Relaxed surfaces of Bi3SbO7 (Cmcm)

Miller indices refer to the conventional cell with roughly a = 7.7 Å, b = 11.0 Å, c = 7.7 Å. A slab's termination, or an adsorbate's site, needn't be the most stable one. Unless it was free, the lattice is the bulk crystal's, which may come from another functional.

A (001) slab (12 Bi, 28 O and 4 Sb atoms), relaxed in r2SCAN with the first 22 atoms held:
44
Lattice="6.6954 0 0 -2.2682 6.2995 0 0 0 28.1335" pbc="T T F"
O 5.507 0.835 11.054
Bi -1.029 3.186 11.054
O 1.712 3.502 11.054
O -1.078 5.463 11.054
Bi 1.081 6.189 11.054
O 2.46 1.198 12.674
O 4.133 3.579 12.674
Bi 0 0 12.965
Sb 2.214 3.15 12.965
O 0.294 2.72 13.256
O 1.967 5.101 13.256
Bi 3.346 0.111 14.877
O 5.506 0.836 14.877
O 2.715 2.797 14.877
Bi 5.457 3.114 14.877
O -1.08 5.464 14.877
O 0.294 2.72 16.498
O 1.967 5.101 16.498
Bi 0 0 16.789
Sb 2.214 3.15 16.789
O 2.46 1.198 17.08
O 4.133 3.579 17.08
O 2.801 2.737 7.232
Bi 3.134 0.33 7.369
Bi 5.179 3.24 7.369
O -1.035 5.433 7.625
O 5.16 1.079 7.679
O 0.262 2.723 8.79
O 1.954 5.131 8.79
Bi 6.559 0.096 9.086
Sb 2.168 3.182 9.053
O 2.501 1.183 9.329
O 4.162 3.546 9.329
O 1.596 3.584 18.638
O 5.799 0.63 19.013
Bi -1.032 3.111 18.982
Bi 1.151 6.217 18.982
O -0.893 5.333 19.109
O 2.389 1.275 20.41
O 4.037 3.62 20.41
Sb 2.1 3.229 20.471
Bi -2.125 6.199 20.646
O 0.258 2.738 20.884
O 1.939 5.129 20.884

A (011) slab (24 Bi, 56 O and 8 Sb atoms), relaxed in r2SCAN with the first 38 atoms held:
88
Lattice="7.6996 0 0 0 13.3607 0 0 0 26.2993" pbc="T T F"
O 3.85 4.394 10.847
O 0 11.075 10.846
O 1.455 7.932 11.063
O 6.245 7.932 11.063
Bi 2.015 10.074 11.545
Bi 5.685 10.074 11.545
Bi 0 0 11.582
Sb 3.85 0 11.582
Bi 2.015 3.287 11.619
Bi 5.685 3.287 11.619
Sb 0 6.68 11.582
Bi 3.85 6.68 11.582
O 1.455 5.428 12.101
O 6.245 5.428 12.101
O 0 2.285 12.318
O 3.85 8.967 12.317
O 2.395 12.442 12.578
O 5.305 12.442 12.578
O 3.85 1.597 12.799
O 0 7.272 13.501
O 1.455 9.787 13.721
O 6.245 9.787 13.721
O 3.85 6.583 13.981
O 0 13.262 13.982
O 2.395 3.44 14.198
O 5.305 3.44 14.198
Bi 0 2.188 14.717
Sb 3.85 2.188 14.717
Bi 1.835 5.582 14.68
Bi 5.864 5.582 14.68
Sb 0 8.869 14.717
Bi 3.85 8.869 14.717
Bi 1.835 12.156 14.755
Bi 5.864 12.156 14.755
O 2.395 0.937 15.236
O 5.305 0.937 15.236
O 0 4.475 15.453
O 3.85 11.154 15.453
O 0 2.624 7.389
O 1.575 5.25 7.687
O 6.125 5.25 7.687
O 2.357 12.239 8.011
O 5.343 12.239 8.011
O 3.85 2.418 8.262
Bi 1.817 1.33 8.41
Bi 5.882 1.33 8.41
Sb 0 4.319 8.362
Bi 3.85 4.504 8.508
O 0 8.953 8.501
Bi 0 11.215 8.606
Sb 3.85 11.185 8.63
Bi 1.763 7.664 8.68
Bi 5.937 7.664 8.68
O 2.471 9.809 9.012
O 5.228 9.809 9.012
O 0 0.207 9.268
O 3.85 7.022 9.414
O 1.382 3.339 9.533
O 6.317 3.339 9.533
O 0 6.149 9.664
O 3.85 11.681 10.51
O 2.373 0.875 10.582
O 5.327 0.875 10.582
O 1.477 7.994 15.717
O 6.223 7.994 15.717
O 0 10.548 15.789
O 3.85 2.72 16.636
O 2.467 5.53 16.766
O 5.232 5.53 16.766
O 0 1.847 16.886
O 3.85 8.662 17.031
O 1.379 12.421 17.287
O 6.321 12.421 17.287
Bi 2.087 1.205 17.62
Bi 5.613 1.205 17.62
Sb 0 11.044 17.669
Bi 3.85 11.014 17.693
Bi 0 4.365 17.791
O 3.85 13.276 17.798
Sb 3.85 4.55 17.937
Bi 2.032 7.539 17.889
Bi 5.667 7.539 17.889
O 0 6.451 18.037
O 1.493 9.991 18.288
O 6.207 9.991 18.288
O 2.275 3.619 18.613
O 5.424 3.619 18.613
O 3.85 6.245 18.91

A (112) slab (24 Bi, 56 O and 8 Sb atoms), relaxed in r2SCAN with the first 34 atoms held:
88
Lattice="6.6954 0 0 -2.159 14.7381 0 0 0 27.553" pbc="T T F"
O 1.19 3.691 11.699
O 3.457 11.059 11.699
O -1.865 14.245 11.661
Bi 3.349 3.071 12.075
O -0.294 6.142 12.107
Sb 4.482 6.66 12.133
Sb 0.055 14.029 12.133
O 2.562 7.179 12.159
Bi -1.081 10.25 12.19
O 5.507 2.262 12.566
O 1.078 9.63 12.567
O 1.974 13.813 12.605
O -0.192 12.21 12.897
O 4.236 5.143 13.394
O 4.984 7.954 13.584
Bi 1.029 7.683 13.748
Bi 5.666 0.253 13.786
Bi 0 3.968 13.767
Bi 2.268 11.337 13.767
O -0.447 14.72 13.95
O 2.46 2.792 14.14
O 4.728 10.463 14.638
O 2.562 8.86 14.93
O 1.189 5.674 14.968
O 3.458 13.044 14.968
Bi -1.078 12.423 15.344
O 4.133 0.757 15.375
Sb 2.214 1.275 15.401
O 0.294 1.793 15.427
Sb 4.482 8.644 15.401
Bi 3.346 4.865 15.459
O 5.506 4.245 15.835
O 1.08 11.615 15.835
O -0.294 8.428 15.873
O -0.346 10.641 7.446
Bi 2.877 7.086 7.499
O 0.221 13.58 7.634
Bi -1.988 14.248 7.565
O 4.887 6.347 8.024
O 2.709 4.946 8.301
O 3.734 8.954 8.331
O 1.004 1.227 8.483
Bi -0.845 8.875 8.585
Sb 0.107 11.957 8.789
O -1.82 12.646 8.948
Bi 3.103 0.647 9.043
Sb 4.502 4.704 9
O 5.378 0.18 9.081
O 1.581 7.543 9.091
O 1.945 11.431 9.124
O -0.315 4.31 9.32
O 4.289 2.808 9.465
O -0.535 10.495 10.051
Bi -0.287 1.973 10.241
O 0.539 13.408 10.261
Bi 2.601 9.187 10.364
Bi 1.157 5.522 10.496
Bi 3.188 12.881 10.489
O 3.962 5.321 10.746
O 4.692 8.157 10.834
O 2.635 1.066 11.268
O 4.118 6.868 16.219
O -0.248 14.564 16.725
O 2.723 2.585 16.823
Bi 5.378 2.07 16.92
Bi 1.24 9.595 17.001
Bi 0.163 6.033 17.104
Bi 2.426 13.093 17.187
O 4.046 9.246 17.27
O 4.626 12.099 17.394
O 5.834 0.166 17.769
O 1.944 4.931 17.876
O 1.534 7.601 17.996
Sb 2.112 3.147 18.583
Bi 3.582 7.371 18.553
O -0.273 10.193 18.574
O 2.525 11.217 18.669
O 0.115 3.111 18.788
Sb 4.427 10.65 18.78
Bi -1.037 14.357 18.761
O 0.798 13.157 19.003
O 5.76 5.868 19.137
O 2.191 1.432 19.369
O 3.709 3.711 19.518
O 3.945 9.092 19.828
Bi 0.621 11.422 20.097
Bi 5.607 4.188 20.202
O -1.55 11.815 20.165

A (110) slab (12 Bi, 28 O and 4 Sb atoms), relaxed in r2SCAN with the first 17 atoms held:
44
Lattice="6.6954 0 0 0 7.6471 0 0 0 27.0589" pbc="T T F"
Bi 1.029 1.912 11.542
Sb 4.482 0 11.578
Sb 4.482 3.824 11.578
Bi 1.239 5.735 11.614
O 3.98 5.735 11.931
O 6.401 4.115 12.008
O 6.401 7.356 12.008
O 4.236 0.291 13.529
O 4.236 3.532 13.529
O 1.189 1.912 13.892
O 1.19 5.735 13.892
Bi 3.349 5.735 14.617
Bi 0 0 14.728
Bi 0 3.824 14.728
Bi 3.346 1.912 14.839
O 5.506 1.912 15.564
O 5.507 5.735 15.563
O 6.266 0.072 7.31
O 3.384 5.612 7.628
O 3.365 2.089 7.804
Bi 1.719 0.013 8.107
Bi 5.479 5.782 8.125
Bi 5.392 1.645 8.577
Bi 2.573 3.87 8.634
O 0.942 1.599 9.306
O 0.845 6.116 9.333
O 4.607 4.191 9.641
O 4.77 7.379 9.572
O 4.966 1.907 11.115
O 2.573 3.503 11.156
O 2.565 0.29 11.318
O 2.286 7.349 15.739
O 2.47 4.088 15.878
O 0.168 3.769 16.952
O 2.687 1.848 17.397
O 0.321 0.302 17.561
Sb 2.243 7.582 17.636
Sb 2.134 3.802 17.813
Bi 5.559 5.708 17.811
Bi 5.846 2.153 17.952
O 4.089 7.308 18.069
O 4.058 4.117 18.183
O 1.681 5.762 18.175
O 1.005 3.028 19.168
